Relaxed structures: amorphous SiO2/HfO2 with an oxide layer of 75% Mo and 25% Y

Each slab has the added oxide between SiO2 below and HfO2 above. Learned potentials melted, quenched and relaxed it. DFT then relaxed only its middle, for up to 12 steps.

A slab (Hf24Mo6O117Si24Y2), relaxed in r2SCAN:
173
Lattice="10.5 0 0 0 10.5 0 0 0 30" pbc="T T F"
O 1.223 1.496 5.115
O 0.797 4.043 5.108
O 8.543 4.627 5.084
O 10.306 6.548 5.106
O 5.775 4.204 5.345
O 3.434 2.932 5.399
O 0.224 9.252 5.444
Si 10.056 5 5.588
Si 1.808 2.898 5.724
Si 1.114 0.074 5.896
Si 7.151 4.893 5.908
O 6.842 6.506 5.94
O 2.092 7.518 5.936
O 2.669 10.062 5.95
Si 0.482 7.724 5.988
O 4.549 8.046 6.246
Si 4.738 3.371 6.302
Si 3.081 8.616 6.584
Si 5.918 7.465 6.877
O 5.706 2.26 7.072
O 10.038 4.964 7.22
O 0.391 0.531 7.265
O 8.363 1.619 7.45
O 1.788 3.089 7.362
O 7.397 4.171 7.355
O 6.677 8.809 7.359
O 4.088 4.281 7.498
O 0.072 7.45 7.564
Si 7.131 2.637 7.839
Si 9.507 0.617 8.072
O 2.691 8.867 8.149
Si 2.647 4.184 8.234
O 1.87 5.605 8.224
Si 0.286 5.98 8.244
O 5.611 6.534 8.169
O 8.942 9.605 8.177
Si 7.537 9.067 8.705
O 6.811 2.487 9.441
O 9.759 1.25 9.523
O 7.597 7.617 9.451
Si 2.715 9.604 9.579
O 6.862 10.221 9.557
O 4.17 10.313 9.579
O 2.932 3.648 9.713
O 10.25 5.889 9.747
Si 6.099 7.006 9.706
O 1.776 0.363 10.05
Si 5.496 9.952 10.376
O 5.396 8.295 10.508
O 9.572 3.587 10.739
O 5.997 5.712 10.662
O 2.449 8.449 10.681
Si 9.532 1.984 10.924
Si 6.654 1.981 10.99
Si 10.306 4.985 11.096
Si 2.669 3.785 11.293
O 5.674 0.717 11.407
O 1.333 4.638 11.521
Si 1.691 0.951 11.586
O 8.109 1.599 11.579
O 6.118 3.281 11.798
O 0.191 1.462 11.906
O 2.635 2.263 11.853
Si 5.519 4.751 11.865
O 3.893 4.661 11.958
O 8.133 8.227 12.078
Si 1.973 8.602 12.245
O 9.588 5.762 12.292
O 0.436 8.054 12.343
O 2.046 10.217 12.567
Mo 9.267 7.517 13.081
O 2.966 7.824 13.203
O 5.865 5.453 13.313
O 2.2 4.885 14.218
Y 3.877 6.343 14.3
O 8.146 6.448 14.299
O 9.469 8.701 14.418
O 6.215 9.216 14.452
Si 6.927 5.477 14.646
O 7.32 3.949 14.992
O 1.049 2.629 15.325
Mo 2.305 3.884 15.665
O 5.918 6.123 15.743
O 3.819 2.939 15.765
Mo 5.213 9.487 15.841
Y 8.262 9.84 15.792
O 3.984 0.246 15.886
O 4.098 8.036 15.948
O 6.55 0.791 16.01
O 9.191 1.266 16.204
Hf 7.495 2.513 16.33
O 3.422 5.521 16.367
Hf 0.293 2.142 17.226
O 1.434 4.111 17.275
O 6.236 8.978 17.275
Hf 4.088 1.705 17.441
Hf 4.716 6.617 17.403
O 8.991 3.442 17.502
O 2.151 1.49 17.609
O 6.041 2.938 17.643
O 9.274 9.083 17.558
O 9.05 6.029 17.843
O 1.798 9.287 18.092
O 6.188 6.145 18.71
O 4.298 0.063 18.823
O 10.297 0.661 18.841
Mo 9.379 4.723 18.844
O 3.825 3.04 18.913
O 4.241 8.103 18.97
O 7.58 0.226 19.06
O 0.277 3.139 19.107
O 3.797 5.491 19.056
O 0.63 5.584 19.236
Mo 9.271 9.618 19.222
Hf 5.578 4.064 19.304
Mo 2.784 9.536 19.409
Hf 2.145 4.057 19.491
Hf 6.035 9.297 19.549
O 7.742 4.524 19.616
O 7.852 8.286 19.733
O 10.417 8.447 19.934
O 6.053 2.678 20.538
Hf 7.295 6.473 20.555
O 2.422 8.007 20.615
O 1.969 0.034 20.662
Hf 0.291 1.672 20.705
Hf 4.065 6.708 20.687
Hf 7.487 1.439 20.785
Hf 0.666 6.795 20.799
O 1.912 2.792 20.938
O 9.289 5.9 20.918
O 9.099 2.62 20.979
O 5.743 7.814 20.967
O 5.623 5.271 21.125
O 2.288 5.46 21.149
O 5.985 10.435 21.133
O 9.253 10.494 21.118
O 0.471 1.205 22.801
O 3.978 1.202 22.796
O 7.483 1.202 22.796
O 0.481 6.457 22.81
O 3.987 6.456 22.802
O 7.482 6.455 22.805
O 0.479 3.931 22.999
O 3.982 3.928 22.987
O 7.481 3.927 22.996
O 0.477 9.177 23.002
O 3.978 9.176 22.995
O 7.481 9.174 22.997
Hf 2.232 5.047 23.286
Hf 5.732 5.045 23.284
Hf 9.229 5.046 23.291
Hf 2.228 10.294 23.285
Hf 5.73 10.29 23.279
Hf 9.227 10.294 23.285
Hf 0.478 2.458 24.386
Hf 3.98 2.459 24.378
Hf 7.478 2.454 24.382
Hf 0.479 7.71 24.395
Hf 3.981 7.707 24.388
Hf 7.479 7.707 24.392
O 5.73 1.163 24.748
O 2.227 1.167 24.752
O 9.225 1.163 24.759
O 2.233 3.607 24.808
O 5.727 3.604 24.808
O 9.227 3.606 24.816
O 2.238 6.415 24.76
O 5.731 6.412 24.761
O 9.229 6.414 24.767
O 2.229 8.858 24.816
O 5.729 8.856 24.812
O 9.227 8.858 24.82

A slab (Hf24Mo6O117Si24Y2), relaxed in r2SCAN:
173
Lattice="10.5 0 0 0 10.5 0 0 0 30" pbc="T T F"
O 4.267 8.167 5.047
O 5.078 5.465 5.101
O 4.216 2.88 5.175
O 3.462 0.288 5.29
O 9.48 2.924 5.487
O 6.843 3.628 5.54
O 1.594 2.156 5.569
Si 5.203 6.975 5.726
O 1.657 8.867 5.686
Si 3.172 1.799 5.846
Si 5.261 3.991 5.801
O 6.788 7.422 5.829
Si 3.259 9.254 5.797
O 10.28 0.239 5.922
O 8.656 5.58 6.01
Si 0.085 1.847 6.118
Si 8.335 3.964 6.114
O 9.494 8.159 6.058
Si 0.212 9.227 6.41
Si 8.275 7.118 6.49
O 4.516 6.729 7.166
O 4.916 3.97 7.413
O 3.715 9.208 7.368
O 3.427 1.845 7.457
O 0.013 2.103 7.72
O 8.313 3.641 7.695
O 0.502 9.185 8.028
O 8.092 7.309 8.111
Si 3.869 7.798 8.166
Si 4.4 2.756 8.386
Si 9.313 2.744 8.588
O 2.362 7.375 8.593
O 5.733 1.923 8.781
O 0.117 6.593 8.966
Si 0.961 8.008 9.1
O 8.39 1.747 9.43
O 10.084 3.867 9.509
O 3.572 3.323 9.636
O 4.658 7.923 9.557
Si 8.303 7.428 9.702
Si 6.829 1.825 9.989
Si 10.114 5.415 9.955
O 9.277 8.602 10.152
O 8.621 5.937 10.331
O 6.963 7.896 10.557
O 1.352 8.519 10.623
O 5.546 5.697 10.725
O 6.666 3.257 10.773
Si 5.46 7.306 10.798
O 6.729 0.552 10.916
Si 3.363 2.883 11.176
O 0.609 5.427 11.244
O 3.725 1.312 11.308
O 1.808 3.092 11.579
Si 5.843 4.367 11.595
Y 8.098 9.667 11.716
O 4.387 3.796 12.052
Si 0.752 4.123 12.187
O 4.888 7.79 12.227
Si 1.324 8.884 12.177
O 9.743 3.595 12.521
O 10.368 9.494 12.64
O 2.399 9.987 12.626
Si 3.63 0.536 12.736
O 6.783 4.737 12.88
O 4.934 10.204 13.127
O 1.581 7.593 13.183
O 7.084 8.711 13.341
Si 5.507 8.713 13.457
O 8.528 0.726 13.58
Mo 8.46 4.427 13.644
O 1.333 4.67 13.615
O 0.636 1.372 13.693
O 3.399 1.793 13.77
O 3.797 6.047 13.991
Mo 10.041 0.188 14.17
O 9.075 5.925 14.155
Mo 2.158 6.188 14.238
O 5.722 3.021 14.779
O 4.934 8.251 14.936
O 8.38 3.495 15.038
O 9.613 8.649 15.005
Mo 4.232 2.528 15.338
O 4.189 0.441 15.491
O 3.209 3.963 15.514
O 10.196 0.551 16
O 1.772 6.225 15.954
O 6.995 7.932 16.448
Si 5.335 7.959 16.493
Mo 8.837 8.043 16.468
O 2.142 9.495 16.608
O 2.056 1.671 16.683
Mo 3.347 0.112 16.986
Si 0.526 1.335 17.133
O 4.508 2.227 17.2
Y 1.755 4.246 17.163
O 9.61 6.628 17.18
O 4.754 6.65 17.204
O 10.419 2.816 17.378
O 4.791 9.319 17.37
O 9.175 9.409 17.473
O 0.595 0.652 18.62
O 3.251 0.555 18.919
O 3.194 4.323 18.88
O 0.635 4.632 19.039
O 5.774 4.407 19.078
O 5.771 0.859 19.237
O 8.6 4.464 19.204
O 0.558 7.94 19.196
O 5.903 7.911 19.212
O 8.675 1.018 19.273
Hf 4.755 2.689 19.285
Hf 4.708 6.227 19.262
O 3.378 7.92 19.312
O 8.574 7.884 19.312
Hf 9.746 2.799 19.406
Hf 9.864 6.247 19.494
Hf 9.817 9.617 19.483
Hf 4.771 9.552 19.589
Hf 2.056 0.877 20.637
O 0.882 2.586 20.597
Hf 2.029 4.46 20.623
Hf 7.236 0.937 20.705
Hf 7.194 4.435 20.683
Hf 1.961 7.914 20.676
Hf 7.23 7.868 20.758
O 3.421 2.603 20.946
O 6.127 2.688 20.866
O 6.084 6.139 20.885
O 0.871 9.782 20.856
O 3.4 6.019 21.02
O 0.852 6.161 20.964
O 6.161 9.644 21.048
O 8.64 2.73 21.166
O 8.642 6.144 21.167
O 3.413 9.748 21.158
O 8.661 9.683 21.152
O 2.258 0.915 22.798
O 7.508 0.912 22.799
O 2.258 4.413 22.8
O 7.506 4.414 22.8
O 2.258 7.914 22.797
O 7.508 7.91 22.797
O 4.786 0.914 22.999
O 10.038 0.911 22.998
O 4.786 4.417 22.998
O 10.036 4.408 22.999
O 4.787 7.914 22.996
O 10.037 7.911 22.996
Hf 3.676 2.665 23.283
Hf 8.925 2.659 23.284
Hf 3.675 6.166 23.283
Hf 8.926 6.16 23.282
Hf 3.675 9.663 23.283
Hf 8.926 9.662 23.283
Hf 1.014 0.909 24.386
Hf 6.261 0.912 24.385
Hf 1.012 4.408 24.385
Hf 6.261 4.414 24.386
Hf 1.011 7.91 24.384
Hf 6.263 7.912 24.384
O 2.309 2.661 24.756
O 5.115 2.666 24.811
O 7.556 2.661 24.755
O 10.368 2.659 24.81
O 2.31 6.164 24.756
O 5.118 6.166 24.81
O 7.56 6.165 24.757
O 10.369 6.16 24.808
O 2.309 9.662 24.756
O 5.117 9.662 24.81
O 7.558 9.665 24.754
O 10.368 9.66 24.809

A slab (Hf24Mo6O117Si24Y2), relaxed in r2SCAN:
173
Lattice="10.5 0 0 0 10.5 0 0 0 31" pbc="T T F"
O 6.141 0.869 5.475
O 4.824 8.987 5.596
O 6.362 3.542 5.702
O 5.346 5.989 5.653
O 8.602 1.873 5.762
O 3.577 0.885 6.095
Si 7.016 2.098 6.102
Si 4.957 0.007 6.203
O 0.947 1.643 6.236
O 10.083 3.88 6.225
O 1.465 5.712 6.329
O 9.335 6.486 6.286
Si 5.143 7.518 6.263
Si 9.977 2.309 6.571
Si 5.979 4.816 6.631
O 6.708 7.78 6.743
Si 10.425 5.354 6.781
Si 2.174 0.802 6.916
O 1.809 9.721 6.888
O 3.753 7.246 7.126
Si 7.979 6.825 7.161
O 7.331 5.355 7.35
Si 2.366 6.455 7.48
O 6.782 2.084 7.714
O 5.356 10.391 7.801
O 5.014 4.557 7.912
O 1.222 7.476 8.025
O 9.706 1.882 8.117
Si 1.21 9.049 8.235
O 10.347 5.186 8.397
O 2.41 1.189 8.512
O 8.545 7.534 8.481
O 10.334 9.829 8.51
Si 6.513 0.741 8.572
O 2.702 5.34 8.607
O 7.905 10.429 8.59
Si 9.359 0.531 8.951
Si 4.13 4.897 9.228
O 2.171 9.36 9.509
Si 2.476 0.404 9.939
Si 10.075 4.709 9.91
O 8.848 3.582 9.992
O 6.518 1.455 10.065
O 7.032 6.769 10.117
Si 8.546 7.247 10.053
O 3.55 3.738 10.223
O 4.731 5.985 10.239
O 9.135 0.686 10.595
O 0.858 4.018 10.608
O 9.54 6.075 10.608
O 3.897 0.483 10.721
O 8.762 8.599 10.847
O 1.358 0.945 10.998
Mo 7.509 2.791 11.027
O 6.706 4.442 11.132
Si 6.1 5.952 11.1
Si 2.328 4.062 11.304
Si 8.963 9.926 11.723
O 2.39 5.511 12.06
O 5.03 9.124 12.148
O 5.859 2.451 12.233
Si 3.94 10.295 12.217
O 8.37 2.497 12.417
O 10.387 9.756 12.422
Si 1.19 0.185 12.476
O 2.708 2.961 12.46
O 6.201 6.745 12.481
O 2.472 9.679 12.499
O 7.818 10.062 12.841
O 4.635 4.719 12.869
Mo 4.487 2.901 13.183
Si 5.327 7.906 13.183
O 4.159 0.897 13.404
Si 3.343 5.707 13.387
O 3.916 7.209 13.543
O 1.103 1.067 13.802
O 6.192 8.511 14.367
Si 7.27 9.768 14.396
O 2.883 5.085 14.743
O 6.46 0.542 14.888
O 4.882 2.88 14.876
O 8.418 9.301 15.395
Hf 1.383 0.66 15.722
Hf 4.66 0.877 15.682
O 3.161 10.047 15.664
O 0.478 9.531 16.291
O 2.996 1.904 16.448
O 7.94 2.399 16.814
Y 3.281 5.551 16.825
O 0.449 2.054 16.862
O 1.058 6.027 16.866
O 3.533 7.583 17.042
Hf 9.261 9.12 17.156
O 5.078 10.484 17.402
O 9.676 4.296 17.678
Hf 3.328 9.335 17.668
Mo 9.237 2.25 17.874
O 5.226 4.831 17.883
O 9.327 7.183 17.924
O 9.308 0.405 18.049
O 7.296 9.157 18.108
Mo 10.481 5.805 18.205
Hf 2.178 2.292 18.282
O 2.362 4.263 18.38
O 1.825 10.457 18.49
Mo 6.148 10.004 19.125
O 6.675 1.095 19.448
O 1.119 6.926 19.387
O 4.381 9.297 19.429
O 3.636 1.812 19.451
O 8.689 2.669 19.498
Mo 5.516 5.279 19.549
O 6.803 6.591 19.511
O 0.632 2.049 19.596
O 3.937 6.459 19.625
O 0.22 4.81 19.965
O 6.542 3.978 20.179
Hf 0.908 0.103 20.346
Hf 2.313 5.209 20.268
O 9.972 9.213 20.359
O 4.176 4.299 20.65
O 6.536 9.226 20.771
O 1.951 9.073 21.115
Hf 0.414 7.681 21.204
Y 3.865 8.03 21.226
Hf 3.708 2.426 21.327
Hf 7.489 2.484 21.286
Hf 10.47 3.136 21.327
Hf 7.321 7.456 21.281
O 1.964 3.712 21.535
O 9.233 1.366 21.702
O 9.133 6.794 21.723
O 2.06 1.156 21.758
O 5.572 1.654 21.799
O 8.765 3.948 21.77
O 2.135 6.56 21.794
O 5.634 6.591 21.798
O 0.337 2.533 23.434
O 3.831 2.535 23.432
O 7.339 2.533 23.43
O 0.336 7.782 23.429
O 3.831 7.785 23.428
O 7.339 7.783 23.426
O 0.34 0.006 23.623
O 3.839 0.01 23.622
O 7.34 0.008 23.624
O 0.342 5.255 23.624
O 3.838 5.259 23.623
O 7.341 5.257 23.618
Hf 2.089 1.127 23.916
Hf 5.59 1.125 23.915
Hf 9.091 1.124 23.916
Hf 2.089 6.376 23.915
Hf 5.591 6.374 23.91
Hf 9.091 6.374 23.911
Hf 0.34 3.789 25.017
Hf 3.839 3.792 25.015
Hf 7.341 3.791 25.011
Hf 0.339 9.038 25.013
Hf 3.838 9.041 25.013
Hf 7.34 9.037 25.011
O 2.088 2.499 25.388
O 5.588 2.5 25.383
O 9.09 2.497 25.386
O 2.092 4.942 25.445
O 5.592 4.94 25.438
O 9.088 4.94 25.44
O 2.087 7.749 25.384
O 5.589 7.748 25.378
O 9.089 7.746 25.381
O 2.09 10.191 25.442
O 5.589 10.189 25.441
O 9.09 10.187 25.443

A slab (Hf24Mo6O117Si24Y2), relaxed in r2SCAN:
173
Lattice="10.5 0 0 0 10.5 0 0 0 30" pbc="T T F"
O 1.266 4.502 5.12
O 0.423 7.21 5.229
O 9.204 5.132 5.297
O 2.024 1.841 5.446
O 6.231 4.824 5.485
O 1.295 9.807 5.513
O 7.524 7.031 5.554
O 6.347 9.361 5.635
Si 0.225 5.643 5.685
O 9.134 9.117 5.668
O 3.734 3.728 5.829
Si 2.143 3.384 5.949
Si 7.704 5.474 5.891
Si 0.193 8.676 5.953
O 3.873 10.435 6.037
Si 7.675 8.526 6.115
Si 2.305 0.413 6.179
Si 4.957 4.532 6.513
Si 5.14 9.681 6.71
O 4.251 5.845 7.152
O 0.579 5.734 7.278
O 7.866 5.01 7.44
O 4.654 8.32 7.449
O 1.551 3.405 7.491
O 0.396 8.59 7.545
O 5.615 3.677 7.73
O 7.579 8.41 7.741
O 2.048 0.667 7.763
O 5.914 10.472 7.912
O 7.849 2.363 8.179
Si 4.088 7.032 8.239
Si 7.139 3.821 8.259
Si 1.022 4.642 8.403
O 2.556 7.418 8.59
Si 7.001 9.549 8.735
Si 1.189 8.236 8.893
O 8.247 0.027 9.071
O 10.329 3.989 9.305
Si 2.068 0.573 9.367
O 2.311 4.891 9.368
O 5.093 6.711 9.403
Si 7.746 1.455 9.578
O 1.557 9.586 9.71
O 6.836 4.624 9.772
O 3.593 0.751 9.924
O 0.981 1.637 9.935
O 0.424 7.358 10.039
O 6.795 8.742 10.076
O 6.282 1.241 10.325
Si 10.362 2.719 10.345
O 8.869 2.092 10.531
Si 5.762 5.689 10.458
Si 2.879 4.758 10.896
Si 4.846 0.673 10.98
O 4.488 4.872 11.026
O 2.594 3.308 11.519
Si 6.213 8.483 11.532
O 5.002 9.614 11.527
O 2.08 5.948 11.643
Si 0.687 6.826 11.568
O 6.168 6.832 11.607
O 0.117 3.294 11.82
O 9.874 5.839 11.804
O 4.447 1.656 12.195
Si 2.982 2.228 12.667
Si 10.046 4.506 12.693
O 0.798 7.801 12.841
O 7.188 8.978 12.762
O 1.931 1.06 12.96
O 8.619 3.917 13.3
O 8.771 0.751 13.877
O 0.578 4.932 13.865
O 3.12 3.115 14.087
Mo 8.36 2.398 14.354
O 4.957 6.236 14.366
Y 0.63 0.296 14.491
O 6.667 2.345 14.46
Mo 7.88 8.765 14.485
O 10.485 2.449 14.642
O 4.488 0.616 14.661
O 9.674 8.86 14.708
O 7.58 7.143 14.771
Y 0.768 7.172 14.884
Hf 1.342 3.648 15.325
O 2.437 5.555 15.594
Mo 4.095 1.903 15.656
Mo 4.257 5.48 15.695
O 1.763 9.081 15.696
O 7.044 9.69 15.761
O 2.325 1.793 16.017
O 4.784 3.763 15.956
O 10.269 5.3 16.137
O 8.527 2.938 16.194
O 0.305 0.302 16.831
O 4.794 9.031 17.012
O 4.662 1.385 17.25
Mo 9.269 4.27 17.216
O 4.627 6.376 17.166
Si 1.229 9.485 17.2
O 0.645 3.281 17.251
O 7.85 5.271 17.351
O 7.687 7.871 17.386
Mo 6.33 9.055 17.701
O 0.704 8.024 17.754
Hf 0.812 1.668 18.501
O 2.002 10.241 18.515
O 6.613 0.105 18.594
O 9.138 3.087 18.756
O 9.814 5.577 18.923
O 2.695 2.377 19.004
O 2.58 5.347 19.024
Hf 7.752 6.633 19.046
O 9.672 0.533 19.141
O 6.088 5.332 19.137
O 6.212 2.578 19.199
O 5.946 7.921 19.199
Hf 4.483 1.557 19.326
Hf 4.379 6.47 19.253
Hf 1.058 6.81 19.371
Hf 7.923 1.509 19.558
O 2.987 7.863 19.579
O 8.771 8.064 19.888
O 0.702 2.972 20.304
Hf 2.508 3.951 20.527
Hf 9.612 4.217 20.588
Hf 2.451 9.556 20.565
Hf 9.663 9.609 20.635
O 4.135 0.182 20.717
Hf 6.17 4.056 20.655
O 0.791 8.256 20.69
O 4.341 3.014 20.776
O 7.906 5.532 20.932
O 7.97 2.974 20.981
O 0.878 5.452 21.031
O 4.367 5.545 21.037
O 0.936 0.285 21.052
O 7.99 0.256 21.076
O 2.63 4.331 22.695
O 6.134 4.322 22.698
O 9.63 4.326 22.695
O 2.625 9.577 22.695
O 6.131 9.573 22.7
O 9.622 9.576 22.698
O 2.63 1.601 22.896
O 6.131 1.598 22.903
O 9.628 1.601 22.899
O 6.127 6.847 22.888
O 2.628 6.853 22.881
O 9.625 6.851 22.885
Hf 0.877 0.487 23.184
Hf 4.378 0.487 23.191
Hf 7.879 0.484 23.192
Hf 0.877 5.736 23.173
Hf 4.376 5.734 23.178
Hf 7.877 5.732 23.178
Hf 2.631 3.073 24.281
Hf 6.132 3.069 24.285
Hf 9.632 3.072 24.283
Hf 2.626 8.317 24.274
Hf 6.128 8.315 24.279
Hf 9.626 8.315 24.277
O 0.879 4.362 24.646
O 0.873 9.606 24.649
O 0.881 1.921 24.712
O 4.38 1.921 24.717
O 7.882 1.919 24.719
O 4.378 4.36 24.65
O 7.882 4.359 24.653
O 0.878 7.166 24.7
O 4.375 7.165 24.704
O 7.877 7.163 24.705
O 4.373 9.605 24.653
O 7.876 9.603 24.658

A slab (Hf24Mo6O117Si24Y2), relaxed in r2SCAN:
173
Lattice="10.5 0 0 0 10.5 0 0 0 30" pbc="T T F"
O 4.432 2.27 5.09
O 1.666 3.479 5.207
O 6.175 0.134 5.375
O 9.395 3.806 5.434
O 7.003 2.709 5.508
Si 5.783 1.675 5.817
Si 3.135 2.977 5.823
O 8.606 9.774 5.759
O 7.207 5.324 6.05
O 6.801 7.912 6.032
O 0.163 8.031 6.082
Si 0.353 3.848 6.158
Si 7.929 3.869 6.161
Si 7.053 9.508 6.201
O 0.58 0.2 6.315
O 3.737 4.37 6.388
O 2.503 6.864 6.535
Si 10.016 9.482 6.498
O 2.725 1.775 6.828
O 0.433 5.36 6.775
Si 6.63 6.561 6.937
Si 0.928 6.899 6.988
Si 3.577 5.791 7.134
O 5.041 6.431 7.226
Si 1.262 1.297 7.318
O 0.365 2.667 7.305
O 5.627 1.62 7.452
O 8.175 3.65 7.747
O 6.676 9.743 7.774
O 9.646 9.429 8.067
O 7.392 6.573 8.382
Si 6.426 0.661 8.509
O 0.65 7.372 8.543
O 2.892 5.455 8.565
O 1.536 0.612 8.747
O 7.923 1.244 8.772
Si 8.172 2.798 9.111
Si 10.14 8.451 9.283
O 3.043 2.831 9.459
Si 3.137 4.429 9.822
Si 2.355 1.401 9.94
O 6.862 3.32 9.914
Si 7.517 7.026 9.887
O 5.752 0.641 9.955
O 9.502 2.927 10.019
O 9.014 7.53 9.984
O 4.662 4.727 10.373
O 3.35 0.297 10.542
O 6.511 8.142 10.453
O 10.498 9.424 10.547
Si 6.179 4.431 10.827
O 7.248 5.714 10.842
O 1.953 4.792 10.864
O 1.288 1.861 11.037
Si 4.791 0.555 11.279
Si 10.293 2.35 11.327
O 9.542 1.059 11.929
O 10.241 6.135 11.943
Si 6.682 8.792 11.943
Si 9.719 9.934 11.905
Si 0.858 5.015 12.04
O 8.186 9.408 12.024
O 5.45 9.808 12.129
O 4.588 1.773 12.287
O 10.478 3.632 12.316
O 3.859 6.832 12.34
O 6.328 4.02 12.373
O 6.665 7.573 13.045
Y 8.495 5.892 13.131
O 0.083 9.407 13.168
O 1.751 5.35 13.378
O 2.453 0.117 13.535
Si 5.679 4.213 13.848
Mo 3.239 6.472 13.846
O 4.156 4.659 13.864
O 2.189 7.98 14.047
Si 1.463 9.48 14.022
Y 3.55 1.811 14.213
O 6.817 5.106 14.575
O 8.661 2.679 14.778
O 5.737 2.838 14.754
O 1.731 3.026 14.818
O 8.384 7.334 14.784
O 4.747 7.109 14.935
O 10.01 5.276 14.964
Mo 6.495 7.752 15.1
O 6.298 9.406 15.106
Mo 1.096 4.479 15.598
O 1.101 9.699 15.613
Mo 7.409 3.186 15.795
O 2.399 5.63 15.807
O 3.344 0.509 16.098
Hf 8.992 6.373 16.524
O 8.03 4.556 16.734
O 7.064 7.402 16.841
O 0.113 7.242 17.014
O 7.219 2.01 17.07
Mo 2.004 10.446 17.065
O 0.547 3.964 17.185
O 3.722 2.932 17.276
O 0.733 1.113 17.482
O 2.2 8.921 18.127
O 2.916 0.786 18.68
O 8.864 6.331 18.689
O 5.599 3.68 18.82
O 8.936 8.811 18.839
O 5.407 8.937 18.814
O 5.421 1.276 18.948
Mo 3.928 2.59 18.915
O 8.899 3.632 18.878
O 5.41 6.448 18.864
O 8.954 1.152 18.955
Hf 0.066 2.535 18.983
O 2.045 6.423 18.985
Hf 0.193 7.613 18.983
Hf 7.133 7.803 19.117
Hf 7.246 2.436 19.233
O 2.066 3.129 19.23
Hf 3.766 7.648 19.21
O 0.473 9.261 20.211
Hf 9.043 10.248 20.316
Hf 2.095 0.015 20.409
O 3.846 3.964 20.419
Hf 2.007 4.959 20.388
Hf 5.557 5.1 20.362
Hf 8.957 5.087 20.351
Hf 5.42 10.34 20.364
O 0.206 4.01 20.502
O 3.607 9.146 20.566
O 7.199 9.24 20.565
O 0.365 1.268 20.703
O 7.247 3.957 20.692
O 7.205 1.203 20.842
O 0.114 6.519 20.756
O 7.25 6.532 20.766
O 3.764 1.267 20.896
O 3.788 6.457 20.862
O 2.002 0.089 22.478
O 5.503 0.093 22.478
O 9.009 0.089 22.479
O 2 5.339 22.479
O 5.499 5.342 22.477
O 9.009 5.341 22.479
O 2.001 2.618 22.674
O 5.498 2.62 22.671
O 8.998 2.618 22.676
O 1.998 7.867 22.678
O 5.497 7.869 22.674
O 8.995 7.867 22.677
Hf 0.25 1.504 22.962
Hf 3.749 1.506 22.962
Hf 7.247 1.508 22.963
Hf 0.247 6.754 22.965
Hf 3.747 6.757 22.963
Hf 7.246 6.756 22.965
Hf 2.001 4.091 24.063
Hf 5.498 4.092 24.062
Hf 9.002 4.091 24.063
Hf 1.998 9.342 24.064
Hf 5.498 9.342 24.063
Hf 8.999 9.341 24.064
O 0.25 0.135 24.436
O 3.748 0.137 24.434
O 7.25 0.136 24.433
O 0.251 5.386 24.438
O 3.748 5.387 24.436
O 7.249 5.385 24.434
O 0.25 2.945 24.486
O 3.75 2.945 24.488
O 7.247 2.946 24.487
O 0.246 8.195 24.488
O 3.749 8.197 24.489
O 7.244 8.195 24.491
